Relaxed structures from a DFT study of S on Ge's site at the coherent twin boundary on (111) in Ge (Fd-3m)

They can include metastable forms, forms that only their symmetry keeps from distorting, and reference structures, such as a clean host or a free molecule. Many lattices were held, and may come from another functional. Learned potentials proposed many of the starting structures, and made any amorphous part.

A periodic cell with the fault and a point defect at one site (239 Ge and 1 S atoms), relaxed in r2SCAN:
240
Lattice="12.0491 -6.9566 0 0 13.9131 0 0 0 32.8123" pbc="T T T"
Ge 10.075 -3.474 0.009
Ge 4.036 0.017 0.002
Ge 2.033 3.487 0.001
Ge 2.029 10.462 0.009
Ge 6.042 -3.462 2.442
Ge 0.002 0.001 2.443
Ge 6.054 3.495 2.432
Ge 10.061 3.481 2.441
Ge 0.023 6.964 2.442
Ge 8.045 6.972 2.441
Ge 10.082 -3.475 2.482
Ge 8.046 0.008 2.455
Ge 4.056 0.075 2.461
Ge 2.093 3.476 2.461
Ge 4.03 6.965 2.455
Ge 2.031 10.469 2.482
Ge 8.048 -4.624 3.261
Ge 2.039 -1.086 3.269
Ge 6.033 -1.148 3.268
Ge 10.064 -1.148 3.268
Ge 0.079 2.309 3.269
Ge 8.056 2.332 3.263
Ge 2.022 5.799 3.268
Ge 6.047 5.81 3.263
Ge 10.045 5.799 3.263
Ge 0.019 9.282 3.261
Ge 4.037 9.29 3.268
Ge 4.097 2.366 3.362
Ge 11.929 -4.639 5.741
Ge 10.061 -1.199 5.723
Ge 6.052 -1.091 5.723
Ge 8.049 2.305 5.716
Ge 12.04 2.255 5.711
Ge 2.08 5.787 5.723
Ge 6.02 5.819 5.716
Ge 10.027 5.789 5.719
Ge 3.992 9.313 5.723
Ge 7.972 9.3 5.711
Ge 1.947 12.65 5.74
Ge 3.788 2.187 5.805
Ge 8.028 -2.31 6.543
Ge 10.044 1.122 6.542
Ge 5.981 1.247 6.473
Ge 4.07 4.556 6.473
Ge 8.024 4.633 6.527
Ge 11.99 4.552 6.547
Ge 2.013 8.108 6.542
Ge 5.993 8.137 6.542
Ge 9.937 8.107 6.547
Ge 4.053 -2.264 6.572
Ge 0.066 4.642 6.572
S 1.148 0.663 6.938
Ge 6.039 1.152 8.949
Ge 4.017 4.654 8.949
Ge 4.027 -2.323 9.042
Ge 8.023 -2.327 9.019
Ge 10.03 1.147 9.017
Ge 0.001 4.649 9.042
Ge 8.024 4.633 9.006
Ge 12.022 4.609 9.021
Ge 1.997 8.112 9.019
Ge 6.008 8.112 9.017
Ge 10.002 8.106 9.021
Ge 1.934 1.116 9.125
Ge 4.026 2.324 9.743
Ge 10.025 -1.165 9.847
Ge 6.027 -1.144 9.84
Ge 8.019 2.313 9.828
Ge 12.032 2.297 9.85
Ge 2.023 5.792 9.84
Ge 6.013 5.787 9.828
Ge 10.025 5.788 9.842
Ge 4.004 9.264 9.847
Ge 8.005 9.271 9.85
Ge 11.98 -4.624 9.866
Ge 1.986 12.687 9.866
Ge 3.984 2.3 12.234
Ge 12.03 -4.639 12.321
Ge 6.022 -1.159 12.295
Ge 10.032 -1.165 12.302
Ge 8.021 2.313 12.284
Ge 12.036 2.307 12.302
Ge 2.007 5.795 12.295
Ge 6.014 5.79 12.284
Ge 10.029 5.79 12.297
Ge 4.007 9.27 12.302
Ge 8.016 9.269 12.303
Ge 1.997 12.738 12.321
Ge 10.018 -3.481 13.127
Ge 4.009 -0.002 13.104
Ge 8.026 0 13.118
Ge 12.043 -0.011 13.118
Ge 2.003 3.473 13.104
Ge 5.999 3.463 13.083
Ge 10.026 3.471 13.114
Ge 8.019 6.947 13.114
Ge 12.034 6.948 13.122
Ge 4.013 6.95 13.118
Ge 1.995 10.416 13.127
Ge 6.012 10.435 13.118
Ge 10.033 -3.481 15.582
Ge 4.011 0.001 15.567
Ge 8.029 -0.001 15.576
Ge 12.046 -0.005 15.576
Ge 2.006 3.473 15.567
Ge 6.009 3.469 15.551
Ge 10.034 3.474 15.573
Ge 4.014 6.953 15.576
Ge 8.026 6.952 15.573
Ge 12.042 6.952 15.58
Ge 2.002 10.429 15.582
Ge 6.019 10.435 15.576
Ge 8.025 -2.319 16.397
Ge 12.046 -2.325 16.391
Ge 2.003 1.157 16.392
Ge 6.018 1.158 16.39
Ge 10.037 1.156 16.394
Ge 4.012 4.633 16.39
Ge 8.019 4.63 16.382
Ge 12.041 4.633 16.396
Ge 2.005 8.109 16.397
Ge 6.02 8.114 16.394
Ge 10.033 8.111 16.396
Ge 4.01 11.594 16.391
Ge 6.023 1.16 18.85
Ge 4.016 4.636 18.85
Ge 8.027 4.634 18.845
Ge 4.015 -2.317 18.85
Ge 8.032 -2.318 18.855
Ge 2.008 1.159 18.851
Ge 10.041 1.159 18.852
Ge 0.001 4.635 18.851
Ge 12.047 4.636 18.854
Ge 2.009 8.114 18.855
Ge 6.024 8.116 18.852
Ge 10.039 8.114 18.854
Ge 8.032 -4.638 19.672
Ge 2.007 -1.16 19.67
Ge 6.023 -1.158 19.67
Ge 10.042 -1.16 19.67
Ge 0 2.318 19.67
Ge 4.015 2.318 19.671
Ge 8.032 2.318 19.669
Ge 2.009 5.795 19.67
Ge 6.023 5.797 19.669
Ge 10.036 5.794 19.668
Ge 0 9.274 19.672
Ge 4.016 9.276 19.67
Ge 8.038 -4.635 22.128
Ge 2.015 -1.157 22.127
Ge 6.03 -1.156 22.126
Ge 10.047 -1.157 22.126
Ge 0.006 2.322 22.127
Ge 4.021 2.321 22.128
Ge 8.038 2.321 22.126
Ge 2.014 5.799 22.127
Ge 6.029 5.8 22.126
Ge 10.044 5.798 22.125
Ge 0.006 9.278 22.128
Ge 4.022 9.279 22.126
Ge 6.03 -3.475 22.949
Ge 10.046 -3.476 22.949
Ge 0.005 0.002 22.945
Ge 8.039 0.002 22.949
Ge 6.03 3.481 22.949
Ge 10.046 3.48 22.949
Ge 0.006 6.958 22.949
Ge 4.021 6.96 22.949
Ge 8.037 6.959 22.949
Ge 2.013 10.438 22.949
Ge 4.022 0.003 22.951
Ge 2.014 3.481 22.951
Ge 6.034 -3.473 25.429
Ge 10.051 -3.473 25.428
Ge 0.012 0.006 25.424
Ge 4.028 0.005 25.432
Ge 8.043 0.004 25.428
Ge 2.019 3.485 25.432
Ge 6.034 3.483 25.428
Ge 10.051 3.484 25.428
Ge 0.01 6.961 25.429
Ge 4.026 6.963 25.428
Ge 8.043 6.962 25.428
Ge 2.018 10.44 25.428
Ge 2.02 -1.153 26.25
Ge 0.012 2.325 26.249
Ge 10.056 5.805 26.246
Ge 8.044 -4.632 26.251
Ge 6.039 -1.154 26.256
Ge 10.053 -1.154 26.252
Ge 4.028 2.325 26.253
Ge 8.044 2.324 26.25
Ge 2.02 5.806 26.255
Ge 6.035 5.803 26.25
Ge 0.012 9.282 26.251
Ge 4.028 9.282 26.252
Ge 8.047 -4.63 28.708
Ge 2.024 -1.151 28.705
Ge 6.043 -1.153 28.714
Ge 10.057 -1.153 28.709
Ge 0.016 2.327 28.705
Ge 4.031 2.327 28.71
Ge 8.047 2.327 28.706
Ge 2.023 5.809 28.714
Ge 6.039 5.805 28.706
Ge 10.06 5.808 28.701
Ge 0.014 9.284 28.708
Ge 4.03 9.286 28.709
Ge 10.058 -5.787 29.523
Ge 4.032 -2.308 29.528
Ge 8.054 -2.314 29.534
Ge 2.024 1.168 29.526
Ge 6.041 1.168 29.529
Ge 10.056 1.167 29.525
Ge 0.017 4.645 29.528
Ge 4.032 4.648 29.529
Ge 8.055 4.65 29.514
Ge 2.024 8.132 29.534
Ge 6.039 8.124 29.525
Ge 0.018 11.604 29.524
Ge 10.059 -5.786 31.983
Ge 4.035 -2.3 31.988
Ge 8.059 -2.314 31.997
Ge 2.03 1.172 31.985
Ge 6.044 1.174 31.987
Ge 10.057 1.168 31.983
Ge 0.026 4.645 31.988
Ge 4.038 4.647 31.987
Ge 8.057 4.652 31.968
Ge 2.026 8.136 31.998
Ge 6.04 8.126 31.983
Ge 0.019 11.605 31.983
Ge 6.042 -3.468 32.799
Ge 0.02 0.012 32.796
Ge 8.052 0.008 32.807
Ge 6.058 3.497 32.794
Ge 10.061 3.49 32.796
Ge 0.018 6.966 32.799
Ge 4.033 6.969 32.807
Ge 8.053 6.968 32.796

A periodic cell with the fault and a point defect at one site (239 Ge and 1 S atoms), relaxed in r2SCAN:
240
Lattice="12.0491 -6.9566 0 0 13.9131 0 0 0 32.8123" pbc="T T T"
Ge 10.042 -3.479 2.446
Ge 4.023 -0.006 2.447
Ge 8.037 -0.002 2.442
Ge 2.009 3.483 2.447
Ge 6.026 3.476 2.449
Ge 10.041 3.473 2.443
Ge 0 6.958 2.443
Ge 4.019 6.957 2.442
Ge 8.031 6.954 2.443
Ge 12.045 6.952 2.448
Ge 2.011 10.432 2.446
Ge 6.029 10.43 2.443
Ge 8.038 -4.641 3.267
Ge 2.011 -1.158 3.26
Ge 6.033 -1.165 3.262
Ge 10.046 -1.161 3.265
Ge 0.004 2.316 3.26
Ge 4.013 2.314 3.26
Ge 8.033 2.315 3.266
Ge 2.011 5.802 3.262
Ge 6.024 5.795 3.266
Ge 10.037 5.792 3.261
Ge 0.002 9.277 3.266
Ge 4.02 9.276 3.265
Ge 11.987 -4.598 5.709
Ge 6.034 -1.167 5.717
Ge 10.044 -1.157 5.72
Ge 8.036 2.316 5.721
Ge 4.088 2.357 5.711
Ge 2.009 5.804 5.717
Ge 6.026 5.796 5.721
Ge 10.036 5.791 5.716
Ge 0.002 9.276 5.722
Ge 4.023 9.272 5.719
Ge 8.036 9.272 5.722
Ge 2.015 12.675 5.71
Ge 8.045 -2.324 6.543
Ge 10.042 1.158 6.549
Ge 8.028 4.631 6.545
Ge 2.013 8.124 6.543
Ge 6.026 8.112 6.549
Ge 4.035 -2.329 6.553
Ge 6.04 1.147 6.555
S 2.019 1.16 6.558
Ge 12.037 4.633 6.553
Ge 0.003 4.654 6.554
Ge 4.015 4.652 6.555
Ge 10.033 8.104 6.553
Ge 8.039 -2.32 9.022
Ge 6.039 1.156 9.027
Ge 10.044 1.159 9.025
Ge 0.001 4.646 9.025
Ge 4.023 4.648 9.027
Ge 8.035 4.636 9.023
Ge 12.046 4.63 9.025
Ge 2.013 8.117 9.022
Ge 6.029 8.114 9.025
Ge 10.036 8.112 9.025
Ge 4.027 11.586 9.025
Ge 2.018 1.161 9.142
Ge 8.031 -4.636 9.848
Ge 12.037 -4.63 9.84
Ge 6.03 -1.163 9.848
Ge 10.04 -1.157 9.85
Ge 4.04 2.33 9.845
Ge 2.011 5.8 9.848
Ge 10.041 5.794 9.849
Ge 0.003 9.269 9.848
Ge 4.021 9.269 9.849
Ge 2.011 12.734 9.841
Ge 8.042 2.32 9.851
Ge 6.033 5.8 9.85
Ge 8.035 -4.637 12.303
Ge 2.012 -1.161 12.3
Ge 6.029 -1.16 12.303
Ge 10.043 -1.158 12.304
Ge 0.003 2.319 12.299
Ge 4.023 2.32 12.303
Ge 8.038 2.32 12.305
Ge 2.012 5.799 12.303
Ge 6.031 5.798 12.305
Ge 10.044 5.796 12.303
Ge 0.004 9.273 12.303
Ge 4.021 9.273 12.304
Ge 6.027 -3.479 13.12
Ge 10.04 -3.476 13.122
Ge 0.004 0 13.114
Ge 4.019 0 13.114
Ge 8.036 0 13.121
Ge 2.011 3.477 13.114
Ge 6.033 3.481 13.125
Ge 10.045 3.477 13.121
Ge 0.002 6.956 13.12
Ge 4.02 6.956 13.121
Ge 8.036 6.957 13.121
Ge 2.012 10.429 13.122
Ge 6.027 -3.478 15.578
Ge 10.042 -3.478 15.58
Ge 0.003 0 15.574
Ge 4.018 0 15.574
Ge 8.035 0 15.579
Ge 2.01 3.478 15.574
Ge 6.029 3.479 15.581
Ge 10.044 3.478 15.579
Ge 0.002 6.957 15.578
Ge 4.019 6.956 15.578
Ge 8.035 6.957 15.578
Ge 2.011 10.433 15.58
Ge 10.043 -5.798 16.395
Ge 4.018 -2.319 16.395
Ge 8.033 -2.319 16.398
Ge 2.01 1.159 16.393
Ge 6.026 1.159 16.395
Ge 10.042 1.159 16.396
Ge 0.002 4.637 16.395
Ge 4.017 4.637 16.395
Ge 8.036 4.638 16.399
Ge 2.01 8.114 16.398
Ge 6.026 8.115 16.396
Ge 0.002 11.594 16.395
Ge 10.042 -5.798 18.853
Ge 4.018 -2.318 18.853
Ge 8.033 -2.319 18.855
Ge 2.009 1.159 18.852
Ge 6.025 1.158 18.853
Ge 10.042 1.159 18.854
Ge 0.002 4.637 18.853
Ge 4.016 4.638 18.853
Ge 8.035 4.638 18.856
Ge 2.009 8.115 18.856
Ge 6.026 8.116 18.854
Ge 0.001 11.595 18.853
Ge 8.033 -4.639 19.671
Ge 2.009 -1.16 19.67
Ge 6.024 -1.16 19.673
Ge 10.041 -1.16 19.671
Ge 0 2.318 19.67
Ge 4.017 2.318 19.67
Ge 8.033 2.318 19.671
Ge 2.008 5.796 19.673
Ge 6.024 5.796 19.671
Ge 10.042 5.797 19.673
Ge 0 9.275 19.671
Ge 4.016 9.275 19.67
Ge 8.034 -4.638 22.126
Ge 2.009 -1.159 22.125
Ge 6.025 -1.159 22.128
Ge 10.042 -1.16 22.126
Ge 0.001 2.319 22.125
Ge 4.017 2.319 22.125
Ge 8.034 2.318 22.126
Ge 2.009 5.796 22.128
Ge 6.025 5.797 22.126
Ge 10.043 5.797 22.128
Ge 0.001 9.276 22.126
Ge 4.018 9.276 22.126
Ge 6.025 -3.48 22.948
Ge 10.042 -3.479 22.948
Ge 0.002 0 22.948
Ge 4.015 0 22.948
Ge 8.034 -0.001 22.948
Ge 2.008 3.476 22.948
Ge 6.024 3.477 22.947
Ge 10.041 3.477 22.948
Ge 0 6.956 22.948
Ge 4.017 6.956 22.947
Ge 8.033 6.955 22.948
Ge 2.009 10.435 22.947
Ge 6.025 -3.48 25.426
Ge 10.042 -3.48 25.426
Ge 0.001 -0.001 25.426
Ge 4.015 0 25.425
Ge 8.034 -0.001 25.425
Ge 2.008 3.476 25.425
Ge 6.024 3.477 25.426
Ge 10.041 3.477 25.426
Ge 0 6.956 25.426
Ge 4.017 6.956 25.425
Ge 8.032 6.955 25.426
Ge 2.009 10.434 25.426
Ge 8.034 -4.639 26.247
Ge 2.009 -1.16 26.248
Ge 6.025 -1.159 26.245
Ge 10.042 -1.16 26.247
Ge 0.001 2.318 26.248
Ge 4.017 2.318 26.248
Ge 8.034 2.318 26.247
Ge 2.01 5.796 26.245
Ge 6.025 5.796 26.247
Ge 10.042 5.797 26.246
Ge 0.001 9.275 26.247
Ge 4.017 9.275 26.247
Ge 6.024 -1.161 28.7
Ge 10.041 -1.162 28.703
Ge 0 2.317 28.705
Ge 4.017 2.317 28.704
Ge 8.032 2.317 28.703
Ge 2.008 5.794 28.7
Ge 6.024 5.795 28.702
Ge 10.041 5.795 28.701
Ge 0 9.274 28.703
Ge 4.016 9.274 28.703
Ge 8.033 9.273 28.703
Ge 2.008 12.752 28.704
Ge 4.018 -2.32 29.521
Ge 8.032 -2.32 29.518
Ge 2.009 1.158 29.522
Ge 6.025 1.157 29.521
Ge 10.042 1.158 29.519
Ge 0.002 4.637 29.521
Ge 4.016 4.636 29.521
Ge 8.034 4.637 29.518
Ge 2.009 8.113 29.518
Ge 6.025 8.114 29.518
Ge 10.042 8.113 29.521
Ge 0 11.593 29.521
Ge 8.033 -2.321 31.975
Ge 2.009 1.157 31.981
Ge 6.026 1.157 31.979
Ge 10.042 1.157 31.976
Ge 0.001 4.636 31.979
Ge 4.018 4.636 31.979
Ge 8.034 4.635 31.977
Ge 2.009 8.113 31.975
Ge 6.026 8.114 31.976
Ge 10.041 8.114 31.98
Ge 0.001 11.592 31.979
Ge 4.018 11.592 31.979
Ge 6.028 -3.481 32.796
Ge 10.042 -3.479 32.795
Ge 0.002 -0.002 32.799
Ge 4.018 -0.002 32.798
Ge 8.035 -0.003 32.796
Ge 2.01 3.477 32.798
Ge 6.026 3.476 32.797
Ge 10.042 3.476 32.796
Ge 0.002 6.956 32.796
Ge 4.018 6.956 32.795
Ge 8.033 6.954 32.796
Ge 2.01 10.432 32.795

A periodic cell with the fault and a point defect at one site (239 Ge and 1 S atoms), relaxed in r2SCAN:
240
Lattice="12.0491 -6.9566 0 0 13.9131 0 0 0 32.8123" pbc="T T T"
Ge 10.033 -3.476 2.446
Ge 8.035 -0.001 2.445
Ge 12.043 0.005 2.447
Ge 10.043 3.482 2.448
Ge 4.014 6.962 2.445
Ge 8.034 6.961 2.448
Ge 12.043 6.956 2.445
Ge 2.004 10.431 2.446
Ge 6.023 10.431 2.447
Ge 4.014 -0.014 2.458
Ge 1.992 3.488 2.458
Ge 6.034 3.486 2.458
Ge 4.012 2.32 3.213
Ge 8.031 -4.635 3.273
Ge 12.039 -4.64 3.264
Ge 6.031 -1.162 3.265
Ge 10.04 -1.159 3.271
Ge 8.039 2.317 3.266
Ge 12.047 2.321 3.273
Ge 2.006 5.809 3.265
Ge 6.023 5.808 3.265
Ge 10.038 5.799 3.271
Ge 4.014 9.279 3.271
Ge 1.998 12.75 3.264
Ge 8.031 -4.635 5.73
Ge 12.032 -4.626 5.717
Ge 6.022 -1.176 5.718
Ge 10.028 -1.153 5.728
S 4.008 2.321 5.717
Ge 8.042 2.331 5.719
Ge 12.047 2.322 5.73
Ge 1.988 5.81 5.718
Ge 6.036 5.806 5.718
Ge 10.046 5.805 5.727
Ge 4.012 9.268 5.727
Ge 2.006 12.74 5.717
Ge 10.039 -5.793 6.552
Ge 8.029 -2.318 6.553
Ge 12.039 -2.312 6.551
Ge 1.915 1.11 6.578
Ge 6.109 1.108 6.578
Ge 10.036 1.163 6.55
Ge 8.036 4.644 6.552
Ge 12.048 4.641 6.552
Ge 4.01 4.744 6.578
Ge 2.004 8.119 6.554
Ge 6.021 8.116 6.55
Ge 4.013 11.589 6.551
Ge 10.041 -5.792 9.026
Ge 8.028 -2.315 9.026
Ge 12.042 -2.314 9.029
Ge 1.993 1.155 9.03
Ge 6.036 1.153 9.031
Ge 10.034 1.164 9.025
Ge 8.034 4.643 9.029
Ge 4.013 4.658 9.031
Ge 2.005 8.117 9.026
Ge 6.021 8.115 9.025
Ge -0.001 11.598 9.026
Ge 4.013 11.592 9.029
Ge 8.029 -4.636 9.843
Ge 12.043 -4.63 9.849
Ge 6.018 -1.163 9.849
Ge 10.033 -1.154 9.847
Ge 4.014 2.322 9.831
Ge 8.032 2.327 9.85
Ge 12.045 2.321 9.843
Ge 1.998 5.8 9.849
Ge 6.027 5.8 9.85
Ge 10.042 5.803 9.848
Ge 4.013 9.272 9.847
Ge 2.007 12.751 9.849
Ge 8.031 -4.635 12.3
Ge 2.009 -1.156 12.305
Ge 6.02 -1.156 12.306
Ge 10.039 -1.156 12.303
Ge 0 2.325 12.305
Ge 4.014 2.322 12.298
Ge 8.029 2.325 12.306
Ge 12.047 2.322 12.3
Ge 2.005 5.798 12.306
Ge 6.024 5.798 12.306
Ge 10.04 5.801 12.304
Ge 4.015 9.278 12.303
Ge 12.048 -6.953 13.119
Ge 6.023 -3.477 13.121
Ge 10.037 -3.476 13.121
Ge 4.014 0.006 13.123
Ge 8.029 0.003 13.119
Ge 12.046 0.004 13.121
Ge 2.009 3.479 13.123
Ge 6.018 3.479 13.122
Ge 10.04 3.481 13.122
Ge 4.014 6.959 13.119
Ge 8.031 6.96 13.122
Ge 2.005 10.436 13.121
Ge 6.024 -3.477 15.579
Ge 10.039 -3.476 15.579
Ge -0.001 0.003 15.578
Ge 4.015 0.003 15.58
Ge 8.03 0.003 15.578
Ge 12.047 0.003 15.579
Ge 2.007 3.48 15.58
Ge 6.022 3.481 15.58
Ge 10.04 3.481 15.58
Ge 4.015 6.959 15.578
Ge 8.031 6.959 15.58
Ge 2.006 10.437 15.579
Ge 10.039 -5.796 16.398
Ge 4.014 -2.317 16.397
Ge 8.031 -2.317 16.398
Ge 12.046 -2.317 16.397
Ge 2.006 1.161 16.398
Ge 6.022 1.161 16.398
Ge 10.038 1.161 16.398
Ge 4.014 4.639 16.398
Ge 8.031 4.639 16.397
Ge 12.047 4.64 16.398
Ge 2.006 8.118 16.398
Ge 6.022 8.117 16.398
Ge 10.04 -5.796 18.856
Ge 4.015 -2.318 18.855
Ge 8.031 -2.317 18.856
Ge 12.047 -2.317 18.855
Ge 2.007 1.161 18.856
Ge 6.023 1.161 18.856
Ge 10.039 1.161 18.856
Ge 4.015 4.639 18.856
Ge 8.032 4.639 18.855
Ge 2.007 8.117 18.856
Ge 6.023 8.117 18.856
Ge -0.001 11.596 18.856
Ge 8.031 -4.637 19.673
Ge 12.047 -4.637 19.674
Ge 2.007 -1.159 19.674
Ge 6.022 -1.159 19.673
Ge 10.039 -1.159 19.674
Ge 4.014 2.319 19.673
Ge 8.031 2.32 19.673
Ge 12.047 2.319 19.673
Ge 2.006 5.797 19.673
Ge 6.023 5.797 19.674
Ge 10.039 5.798 19.674
Ge 4.014 9.276 19.674
Ge 8.033 -4.638 22.129
Ge 2.009 -1.159 22.129
Ge 6.025 -1.159 22.129
Ge 10.041 -1.159 22.129
Ge 0 2.32 22.129
Ge 4.017 2.319 22.129
Ge 8.033 2.32 22.129
Ge 2.009 5.797 22.129
Ge 6.025 5.797 22.129
Ge 10.041 5.797 22.129
Ge 0.001 9.276 22.129
Ge 4.017 9.276 22.129
Ge 0 0 22.95
Ge 8.032 0 22.949
Ge 4.016 6.956 22.95
Ge 6.024 -3.478 22.95
Ge 10.041 -3.479 22.951
Ge 4.016 0 22.951
Ge 2.008 3.478 22.951
Ge 6.024 3.478 22.951
Ge 10.04 3.478 22.951
Ge 0 6.956 22.95
Ge 8.032 6.956 22.951
Ge 2.008 10.435 22.951
Ge 6.025 -3.479 25.429
Ge 10.042 -3.479 25.43
Ge 0.001 -0.001 25.429
Ge 4.017 -0.001 25.43
Ge 8.033 -0.001 25.428
Ge 2.009 3.477 25.43
Ge 6.025 3.477 25.43
Ge 10.041 3.477 25.43
Ge 0.001 6.955 25.429
Ge 4.017 6.955 25.429
Ge 8.033 6.955 25.43
Ge 2.009 10.434 25.43
Ge 8.034 -4.638 26.25
Ge 2.009 -1.16 26.252
Ge 6.026 -1.159 26.251
Ge 10.042 -1.16 26.25
Ge 0.001 2.318 26.252
Ge 4.018 2.318 26.252
Ge 8.034 2.318 26.252
Ge 2.01 5.796 26.251
Ge 6.026 5.796 26.252
Ge 10.043 5.797 26.251
Ge 0.002 9.275 26.251
Ge 4.018 9.274 26.25
Ge 8.033 -4.639 28.706
Ge 2.008 -1.16 28.708
Ge 6.024 -1.16 28.707
Ge 10.04 -1.16 28.706
Ge 0 2.318 28.708
Ge 4.016 2.318 28.709
Ge 8.032 2.318 28.708
Ge 2.008 5.796 28.708
Ge 6.025 5.795 28.708
Ge 10.041 5.796 28.706
Ge 0 9.274 28.706
Ge 4.016 9.274 28.706
Ge 10.041 -5.798 29.524
Ge 4.017 -2.32 29.525
Ge 8.033 -2.319 29.524
Ge 2.009 1.159 29.527
Ge 6.024 1.159 29.527
Ge 10.042 1.159 29.524
Ge 0 4.638 29.525
Ge 4.017 4.637 29.527
Ge 8.033 4.637 29.526
Ge 2.009 8.115 29.524
Ge 6.025 8.115 29.524
Ge 0.001 11.593 29.524
Ge 10.039 -5.797 31.982
Ge 8.032 -2.32 31.982
Ge 12.047 -2.318 31.984
Ge 2.007 1.159 31.987
Ge 6.023 1.159 31.987
Ge 10.04 1.16 31.982
Ge 4.015 4.637 31.987
Ge 8.032 4.638 31.985
Ge 12.047 4.637 31.982
Ge 2.006 8.116 31.982
Ge 6.024 8.116 31.982
Ge 4.016 11.593 31.984
Ge 6.025 -3.479 32.801
Ge 10.039 -3.477 32.801
Ge 4.015 0.003 32.807
Ge 8.033 0 32.8
Ge 12.048 0.002 32.801
Ge 2.01 3.477 32.807
Ge 6.021 3.477 32.807
Ge 10.041 3.479 32.802
Ge 4.015 6.958 32.8
Ge 8.032 6.958 32.802
Ge 12.047 6.956 32.799
Ge 2.007 10.434 32.801
